Relaxed structures: In0.9375Al0.0625Sb/InSb on InSb(001)

Each layer is strained to the substrate's lattice, and an alloy is one quasirandom cell.

A superlattice of the two layers (AlIn47Sb48), relaxed in r2SCAN:
96
Lattice="9.2306 0 0 0 9.2306 0 0 0 39.0033" pbc="T T T"
In 4.618 4.617 0.798
In 9.228 4.617 0.798
In 4.618 9.229 0.798
In 9.228 9.229 0.798
Sb 2.308 0.008 2.429
Sb 6.923 0.005 2.427
Sb 2.308 4.607 2.429
Sb 6.923 4.611 2.427
In 2.308 6.923 4.045
In 6.923 6.923 4.045
In 2.308 2.308 4.074
In 6.923 2.308 4.059
Sb 4.629 2.308 5.702
Sb 9.217 2.308 5.702
Sb -0.001 6.923 5.667
Sb 4.616 6.923 5.667
In 4.637 4.631 7.313
In 9.208 4.631 7.313
In 4.637 9.215 7.313
In 9.208 9.215 7.313
Sb 2.308 4.616 8.904
Sb 2.308 9.23 8.904
Sb 6.923 4.704 8.985
Sb 6.923 9.142 8.985
In 2.308 2.308 10.521
In 6.923 2.308 10.516
In 2.308 6.923 10.525
Al 6.923 6.923 10.522
Sb 4.616 2.308 12.139
Sb 9.229 2.308 12.139
Sb 4.704 6.923 12.058
Sb 9.142 6.923 12.058
In 4.63 4.637 13.73
In 9.216 4.637 13.73
In 4.63 9.209 13.73
In 9.216 9.209 13.73
Sb 2.308 4.631 15.342
Sb 2.308 9.215 15.342
Sb 6.923 4.618 15.376
Sb 6.923 9.228 15.376
In 2.308 2.308 16.966
In 6.923 2.308 16.994
In 2.308 6.923 16.989
In 6.923 6.923 17.001
Sb 0.007 2.308 18.614
Sb 4.608 2.308 18.614
Sb 0.004 6.923 18.622
Sb 4.612 6.923 18.622
In 0.003 0 20.247
In 4.612 0 20.247
In 0.003 4.615 20.247
In 4.612 4.615 20.247
Sb 2.308 0 21.879
Sb 6.923 0 21.875
Sb 2.308 4.616 21.879
Sb 6.923 4.615 21.875
In 2.308 2.308 23.507
In 6.923 2.308 23.505
In 2.308 6.923 23.508
In 6.923 6.923 23.505
Sb -0.001 2.308 25.136
Sb 4.616 2.308 25.136
Sb -0.001 6.923 25.136
Sb 4.616 6.923 25.136
In 0 0 26.766
In 4.615 0 26.765
In 0 4.615 26.766
In 4.616 4.615 26.765
Sb 2.308 0 28.396
Sb 6.923 0 28.396
Sb 2.308 4.615 28.396
Sb 6.923 4.615 28.396
In 2.308 2.308 30.026
In 6.923 2.308 30.026
In 2.308 6.923 30.026
In 6.923 6.923 30.026
Sb 0 2.308 31.657
Sb 4.615 2.308 31.657
Sb 0 6.923 31.656
Sb 4.615 6.923 31.656
In 0 0 33.286
In 4.616 0 33.286
In 0 4.616 33.286
In 4.616 4.616 33.286
Sb 2.308 0.002 34.915
Sb 6.923 0.002 34.915
Sb 2.308 4.613 34.915
Sb 6.923 4.613 34.915
In 2.308 2.308 36.547
In 6.923 2.308 36.548
In 2.308 6.923 36.538
In 6.923 6.923 36.539
Sb 0 2.308 38.176
Sb 4.615 2.308 38.176
Sb 0.001 6.923 38.17
Sb 4.614 6.923 38.17
